Relaxed point defects in Sr2ZrGeO6 (I4/m)

Each is one defect in a periodic cell, named by the atoms that it adds and removes. Nearby atoms may have rearranged, and its site needn't be the most stable one. Unless it was free, the lattice is the bulk crystal's, which may come from another functional.

One interstitial Cu atom (CuGe6O36Sr12Zr6, charge +1), loosely relaxed in r2SCAN:
61
Lattice="-2.7942 -8.3827 3.9751 -8.3827 2.7942 3.9751 -8.3827 -2.7942 -3.9751" pbc="T T T"
Sr -8.347 -5.518 -1.984
Sr -11.167 -2.8 -2.027
O -8.454 -2.663 -1.959
O -6.945 -4.004 -0.18
O -12.52 -3.977 -0.127
O -1.584 -1.321 -0.058
Zr -11.161 -0.044 -0.052
O -12.744 -6.89 0.048
Zr -11.188 -5.518 0.03
Zr -5.609 -5.538 -0.015
O -9.593 -4.217 -0.04
Ge -13.967 -2.773 -0.018
Ge -8.386 -2.774 -0.03
O -4.246 -1.557 0.033
O -12.759 -1.335 0
O -7.171 -1.334 0.022
O -9.79 -7.08 0.101
O -7.113 -6.948 0.095
O -9.83 -1.579 0.091
O -15.41 -1.533 0.127
O -13.896 -8.513 1.883
O -8.396 -8.54 1.878
Sr -11.163 -8.363 1.95
O -13.904 -2.878 1.907
O -8.302 -2.884 1.889
O -2.723 -2.772 1.9
Sr -14.029 -0.019 1.918
Cu -4.331 -6.84 1.959
Sr -13.977 -5.564 2.01
Sr -8.377 -5.568 1.96
Sr -11.178 -2.761 2.004
Sr -5.561 -2.748 1.969
Sr -8.394 -0.007 1.975
O -5.659 0.123 2.045
O -16.723 -5.394 2.066
O -11.248 -5.425 2.075
O -5.762 -5.319 2.091
O -11.243 -0.02 2.053
O -18.029 -6.974 3.841
O -9.722 -6.811 3.757
O -4.143 -6.743 3.833
O -12.41 -7.042 3.922
O -6.815 -7.025 3.89
O -15.349 -6.858 3.856
Zr -8.334 -2.78 3.934
O -6.795 -1.418 3.909
O -9.714 -1.207 3.919
Zr -8.42 -8.357 3.974
Ge -16.755 -5.567 3.962
Ge -11.141 -5.604 3.958
Ge -5.63 -5.523 3.996
O -9.932 -4.114 4.033
O -12.384 -1.452 4.007
Ge -11.176 0.004 3.968
O -12.613 -4.384 4.088
O -7.043 -4.331 4.167
O -10.993 -5.813 5.831
Sr -14.308 -5.962 5.962
Sr -8.393 -5.579 5.958
Sr -10.792 -2.452 5.951
Zr -11.176 -5.579 7.884

One interstitial Cu atom (CuGe6O36Sr12Zr6, charge +3), loosely relaxed in r2SCAN:
61
Lattice="-2.7942 -8.3827 3.9751 -8.3827 2.7942 3.9751 -8.3827 -2.7942 -3.9751" pbc="T T T"
Zr -8.383 -2.831 -3.919
Sr -11.206 -2.77 -1.967
O -8.36 -2.776 -1.89
O -12.751 -6.921 -0.185
O -12.742 -1.331 -0.055
O -9.841 -7.168 -0.023
O -7.164 -6.927 0.037
O -9.603 -4.25 -0.042
O -12.526 -4.02 -0.015
O -6.926 -4.009 0.019
Ge -13.957 -2.764 -0.008
Ge -8.397 -2.78 -0.019
O -15.418 -1.571 0.039
O -9.855 -1.584 -0.017
O -4.259 -1.581 0
O -7.176 -1.312 0.026
Zr -11.178 0 -0.002
Zr -11.117 -5.537 0.086
O -1.59 -1.363 0.083
O -4.015 -4.258 0.177
O -8.405 -8.401 1.887
O -13.914 -8.308 1.883
O -2.917 -2.877 1.906
O -8.434 -2.779 1.897
O -13.909 -2.744 1.902
Sr -5.965 -2.397 1.926
Sr -13.99 0.028 1.949
Sr -11.158 -8.41 2.023
Sr -13.996 -5.603 1.978
Sr -8.384 -5.551 2.018
Cu -4.19 -4.194 1.984
Sr -16.764 -2.832 1.952
Sr -11.154 -2.781 1.994
Sr -8.41 0.055 1.984
O -5.604 0.055 2.047
O -16.716 -5.604 2.074
O -11.24 -5.64 2.068
O -5.466 -5.509 2.065
O -11.235 -0.072 2.088
Zr -8.381 -8.346 3.915
O -17.972 -7.071 3.947
O -6.793 -7.02 3.891
O -9.731 -6.813 3.932
O -9.924 -4.187 3.935
Zr -14.032 -2.847 3.885
Ge -11.165 0.034 3.931
O -12.407 -7.053 4.025
O -15.294 -6.798 3.988
O -4.125 -6.802 3.974
Ge -16.751 -5.603 3.991
Ge -11.193 -5.62 3.979
Ge -5.602 -5.623 4.015
O -12.624 -4.365 3.984
O -7.008 -4.355 3.951
Zr -8.384 -2.795 3.973
O -6.844 -1.401 4.012
O -9.759 -1.235 3.995
Sr -13.943 -5.614 5.938
O -11.163 -5.645 5.9
Sr -8.358 -5.644 5.964
Sr -10.8 -3.194 6.023

One interstitial Cu atom (CuGe6O36Sr12Zr6, charge -1), loosely relaxed in r2SCAN:
61
Lattice="-2.7942 -8.3827 3.9751 -8.3827 2.7942 3.9751 -8.3827 -2.7942 -3.9751" pbc="T T T"
Zr -8.416 -2.825 -3.935
O -8.309 -2.845 -1.869
Sr -8.332 -5.553 -1.803
Sr -11.248 -2.655 -1.824
O -9.884 -7.171 -0.214
O -4.582 -1.667 -0.201
O -15.453 -1.598 -0.082
Ge -8.428 -8.388 -0.011
O -12.782 -6.913 0.021
Zr -11.217 -5.589 -0.008
O -9.556 -4.284 0.039
Ge -13.984 -2.861 0.035
Ge -8.372 -2.803 0.038
O -9.88 -1.618 0.018
O -7.26 -1.29 0.044
Zr -11.198 0.008 0.036
O -7.226 -6.949 0.08
O -6.866 -3.997 0.07
Ge -2.915 -2.294 0.076
O -12.784 -1.347 0.084
O -1.87 -0.825 0.109
O -12.456 -3.946 0.275
O -14.091 -8.384 1.904
O -8.581 -8.302 1.892
Sr -5.68 -8.344 1.908
Sr -11.094 -2.995 1.916
O -14.176 -2.768 1.922
O -8.415 -2.827 1.926
Sr -14.038 -0.045 1.913
Sr -8.395 0.044 1.883
Sr -11.178 -8.367 1.981
Sr -13.961 -5.682 1.973
Sr -8.398 -5.593 2.019
Sr -5.606 -2.841 1.978
O -11.025 0.312 1.969
Sr -2.865 -5.834 2.129
O -16.659 -5.671 2.081
O -5.514 -5.681 2.086
O -11.04 -5.64 2.08
O -3.134 -2.324 2.074
O -5.488 -0.049 2.091
O -12.346 -7.136 3.808
O -18.031 -7.055 3.929
O -6.795 -7.126 3.945
O -12.78 -4.594 3.889
O -7.062 -4.49 3.896
O -12.229 -2.019 3.945
O -6.494 -1.709 3.938
Zr -8.444 -8.35 3.99
O -15.382 -6.83 4.044
Ge -11.213 -5.624 3.974
Ge -5.591 -5.628 3.987
Zr -13.971 -2.869 3.968
Zr -8.287 -2.813 4
Cu -10.5 -1.463 4.046
O -8.831 -0.893 4.043
O -9.744 -6.807 4.128
O -4.049 -6.696 4.114
O -9.979 -4.208 4.074
O -11.359 -5.633 5.909
Sr -8.393 -5.582 5.99

One interstitial Cu atom (CuGe6O36Sr12Zr6, charge -3), loosely relaxed in r2SCAN:
61
Lattice="-2.7942 -8.3827 3.9751 -8.3827 2.7942 3.9751 -8.3827 -2.7942 -3.9751" pbc="T T T"
Zr -8.409 -2.87 -3.801
Sr -8.45 -5.647 -1.917
Sr -11.255 -2.671 -1.919
O -8.121 -2.663 -1.762
O -9.649 -4.249 -0.215
O -12.407 -3.976 -0.109
Zr -11.2 -5.627 -0.004
Ge -13.994 -2.875 -0.034
O -9.819 -1.551 -0.004
O -15.359 -1.53 -0.044
Zr -5.525 -0.073 0.002
O -7.008 -4.106 0.117
Ge -8.378 -2.819 0.063
O -4.197 -1.626 0.096
O -9.837 -7.22 0.174
O -7.257 -6.968 0.208
O -12.806 -6.988 0.298
O -12.719 -1.428 0.255
O -7.11 -1.407 0.287
O -12.529 -9.576 0.402
O -1.586 -1.277 0.624
Sr -8.329 0.293 1.729
O -14.319 -3.092 1.821
Sr -11.199 -2.877 1.758
O -8.372 -8.739 1.896
O -14.392 -8.53 1.912
Sr -5.717 -8.267 1.851
Sr -8.414 -5.584 1.949
O -8.612 -3.017 1.897
Sr -5.458 -2.975 1.895
Sr -13.985 -0.065 1.949
O -10.917 0.518 1.92
Sr -14.01 -5.653 1.97
O -11.056 -5.336 2.028
Sr -11.042 -8.418 2.07
O -5.391 -5.58 2.096
O -16.645 -5.441 2.071
O -3.009 -3.376 2.101
O -5.495 0.223 2.064
Sr -2.914 -5.829 2.462
O -12.719 -1.573 3.312
O -12.477 -7.148 3.51
O -9.517 -6.978 3.638
O -6.397 -1.769 3.718
O -8.703 -0.77 3.746
O -18.014 -7.064 3.821
O -6.724 -7.148 3.797
Ge -11.022 0.233 3.797
Zr -14.005 -8.364 3.929
O -15.364 -6.849 3.873
Ge -11.223 -5.515 3.929
O -12.849 -4.472 3.859
O -7.132 -4.475 3.89
Zr -14.016 -2.856 3.907
Zr -8.279 -2.65 3.904
Ge -16.781 -5.635 3.981
Ge -5.639 -5.629 4.043
O -10.126 -3.6 4.235
Cu -10.81 -1.856 4.207
Sr -8.504 -5.529 5.887
O -11.749 -5.608 6.28

One interstitial Cu atom (CuGe6O36Sr12Zr6, charge -2, atomic moments summing to 0.7 μB), loosely relaxed in r2SCAN:
61
Lattice="-2.7942 -8.3827 3.9751 -8.3827 2.7942 3.9751 -8.3827 -2.7942 -3.9751" pbc="T T T"
O -8.262 -2.91 -1.871
Sr -11.184 -2.728 -1.918
Sr -8.394 -5.537 -1.709
O -4.341 -1.462 -0.452
O -9.819 -7.107 -0.255
Ge -2.967 -2.598 -0.167
O -15.318 -1.529 -0.184
O -9.757 -1.472 -0.158
Ge -8.43 -8.394 0.01
Zr -11.247 -5.551 0.012
O -9.712 -4.157 0.006
Ge -13.955 -2.907 0.039
Ge -8.421 -2.806 0.056
O -7.099 -1.461 0.089
O -1.755 -1.113 0.075
O -12.711 -7.002 0.16
O -7.141 -7.036 0.174
O -7.126 -4.181 0.225
O -12.704 -1.421 0.166
O -12.464 -3.971 0.483
O -14.231 -8.379 1.902
O -8.722 -8.265 1.894
O -14.398 -2.941 1.886
Sr -5.6 -2.915 1.877
O -8.583 -2.724 1.942
Sr -14.103 -0.001 1.875
Sr -8.364 -0.014 1.884
Sr -11.234 -8.361 1.991
Sr -13.923 -5.573 1.992
Sr -8.423 -5.577 2.021
O -10.861 0.099 1.964
O -16.466 -5.737 2.124
O -10.956 -5.679 2.111
O -5.361 -5.634 2.059
Sr -11.153 -2.756 2.078
O -3.272 -2.322 2.129
O -5.363 -0.059 2.066
Sr -2.891 -5.979 2.223
O -12.874 -1.334 3.401
O -6.858 -7.043 3.831
O -12.516 -6.947 3.777
O -6.997 -4.426 3.772
O -12.536 -4.281 3.847
O -6.415 -1.764 3.78
O -18.097 -7.019 3.891
Zr -13.993 -2.814 3.937
Zr -14.023 -8.379 3.967
Zr -8.419 -8.373 3.97
Ge -11.174 -5.605 3.969
Ge -5.601 -5.611 3.981
Zr -8.251 -2.764 4.021
Zr -8.433 2.662 4.025
O -9.827 -4.307 4.133
O -8.661 -0.804 4.066
O -15.449 -6.915 4.228
O -9.838 -6.932 4.183
O -4.178 -6.842 4.208
Cu -10.316 -1.433 4.663
O -11.41 -5.659 5.894
Sr -14.017 -5.588 5.918
Sr -8.42 -5.589 5.963

One interstitial Cu atom (CuGe6O36Sr12Zr6, atomic moments summing to 0.9 μB), loosely relaxed in r2SCAN:
61
Lattice="-2.7942 -8.3827 3.9751 -8.3827 2.7942 3.9751 -8.3827 -2.7942 -3.9751" pbc="T T T"
Zr -8.392 -2.823 -3.922
O -8.31 -2.85 -1.865
Sr -11.222 -2.688 -1.858
Sr -8.337 -5.566 -1.822
O -9.863 -7.172 -0.17
O -4.535 -1.651 -0.144
O -15.447 -1.609 -0.053
Ge -8.416 -8.398 -0.002
O -12.765 -6.937 0.018
Zr -11.198 -5.605 -0.022
O -9.587 -4.267 0.03
Ge -13.979 -2.857 0.016
Ge -8.381 -2.796 0.041
Ge -2.905 -2.35 0.008
O -9.869 -1.595 0.01
O -7.241 -1.293 0.039
Zr -11.192 0.01 0.034
O -7.216 -6.961 0.079
O -12.452 -3.976 0.119
O -6.902 -4.014 0.066
O -12.765 -1.355 0.079
O -1.803 -0.947 0.07
Sr -11.188 -2.967 1.847
O -14.081 -8.371 1.925
O -8.561 -8.309 1.904
O -14.122 -2.807 1.91
O -8.422 -2.821 1.927
Sr -14.023 -0.051 1.946
Sr -8.377 0.035 1.906
Sr -11.194 -8.374 2.004
Sr -13.948 -5.656 1.994
Sr -8.408 -5.583 2.004
Sr -5.581 -2.834 1.971
O -3.006 -2.491 1.965
O -11.074 0.223 2.038
O -16.642 -5.683 2.086
O -5.521 -5.69 2.095
O -11.081 -5.618 2.07
O -5.522 -0.021 2.083
Sr -2.9 -5.808 2.197
O -18.023 -7.053 3.948
O -12.371 -7.086 3.877
O -12.729 -4.497 3.903
O -7.055 -4.492 3.911
O -6.531 -1.681 3.936
Zr -8.45 -8.332 3.984
O -6.785 -7.13 3.964
Ge -11.207 -5.58 3.981
Ge -5.593 -5.638 4
O -10.023 -4.082 4.044
Zr -14.004 -2.86 3.975
Zr -8.259 -2.832 3.998
O -12.355 -1.795 3.95
O -15.368 -6.838 4.07
O -9.727 -6.747 4.09
O -4.08 -6.747 4.135
Cu -10.564 -1.575 4.057
O -8.939 -0.93 4.05
O -11.314 -5.592 5.91
Sr -14.028 -5.537 5.883
Sr -8.385 -5.585 6.007

One interstitial Cu atom (CuGe6O36Sr12Zr6, charge +2, atomic moments summing to 0.9 μB), loosely relaxed in r2SCAN:
61
Lattice="-2.7942 -8.3827 3.9751 -8.3827 2.7942 3.9751 -8.3827 -2.7942 -3.9751" pbc="T T T"
Zr -8.385 -2.833 -3.925
Sr -11.204 -2.791 -1.976
O -8.363 -2.785 -1.891
O -12.762 -6.925 -0.098
O -9.841 -7.177 -0.027
O -7.168 -6.922 0.017
O -9.598 -4.256 -0.022
O -12.526 -4.01 -0.009
O -6.925 -4.001 0.024
Ge -13.964 -2.768 0.006
Ge -8.403 -2.785 -0.016
O -15.426 -1.578 0.038
O -9.86 -1.589 -0.019
O -4.265 -1.575 -0.005
O -12.754 -1.327 -0.03
O -7.184 -1.31 0.023
O -1.586 -1.347 0.025
Zr -11.178 -0.001 -0.002
Zr -11.137 -5.553 0.053
O -8.403 -8.393 1.889
O -13.947 -8.341 1.893
O -13.934 -2.759 1.909
O -8.428 -2.771 1.9
O -2.848 -2.809 1.896
Sr -5.954 -2.409 1.926
Sr -11.171 -8.397 2.003
Sr -13.981 -5.604 1.969
Sr -8.375 -5.552 2.002
Cu -4.189 -4.194 1.983
Sr -16.773 -2.831 1.969
Sr -11.168 -2.78 2.002
Sr -13.978 0.015 1.969
Sr -8.423 0.058 1.988
O -16.721 -5.611 2.072
O -11.216 -5.625 2.062
O -5.535 -5.576 2.075
O -11.203 -0.042 2.078
O -5.614 0.048 2.057
Zr -8.381 -8.344 3.922
O -17.965 -7.073 3.95
O -6.798 -7.036 3.947
O -9.724 -6.806 3.934
O -9.93 -4.175 3.937
Zr -14.011 -2.831 3.917
Ge -11.166 0.027 3.94
O -12.396 -7.057 4.001
O -15.289 -6.794 3.991
O -4.118 -6.808 3.978
Ge -16.746 -5.599 3.988
Ge -11.186 -5.616 3.966
Ge -5.6 -5.616 4.006
O -12.624 -4.374 3.978
O -7.029 -4.363 3.956
Zr -8.384 -2.795 3.974
O -6.838 -1.414 4.01
O -9.738 -1.226 3.99
O -12.386 -1.459 4.065
Sr -13.945 -5.593 5.946
O -11.152 -5.637 5.89
Sr -8.345 -5.646 5.959
Sr -10.811 -3.181 6.022
